Relaxed point defects in Mg3Rh (P63cm)

Each is one defect in a periodic cell, named by the atoms that it adds and removes. Nearby atoms may have rearranged, and its site needn't be the most stable one. Unless it was free, the lattice is the bulk crystal's, which may come from another functional.

One interstitial H atom (HMg18Rh6), relaxed in r2SCAN with the lattice free:
25
Lattice="-3.9376 -6.8486 -0.0186 -7.9132 0.0219 -0.0233 -0.0245 -0.0086 -8.2032" pbc="T T T"
Mg -7.886 -0.011 -8.219
Rh -6.523 -6.818 -7.69
Rh -10.563 -4.612 -7.651
Rh -6.541 -2.22 -7.641
Mg -7.887 -4.526 -7.243
Mg -3.899 -2.288 -7.202
Mg -9.576 -6.816 -6.253
Mg -5.043 -4.943 -6.237
Mg -8.952 -1.939 -6.224
Mg -6.318 -2.535 -4.952
Mg -2.469 -4.27 -4.943
Mg -2.921 -0.083 -4.948
Mg -7.857 -0.006 -4.083
Rh -5.154 -4.607 -3.553
Rh -9.159 -2.26 -3.51
Rh -5.27 -0.038 -3.535
Mg -7.835 -4.588 -3.305
Mg -3.896 -2.299 -3.093
Mg -10.627 -4.894 -2.162
Mg -2.184 -0.005 -2.172
Mg -6.755 -1.998 -2.141
Mg -5.314 -4.265 -0.843
Mg -9.36 -2.549 -0.823
Mg -4.933 -0.056 -0.841
H -7.036 -5.752 -0.638
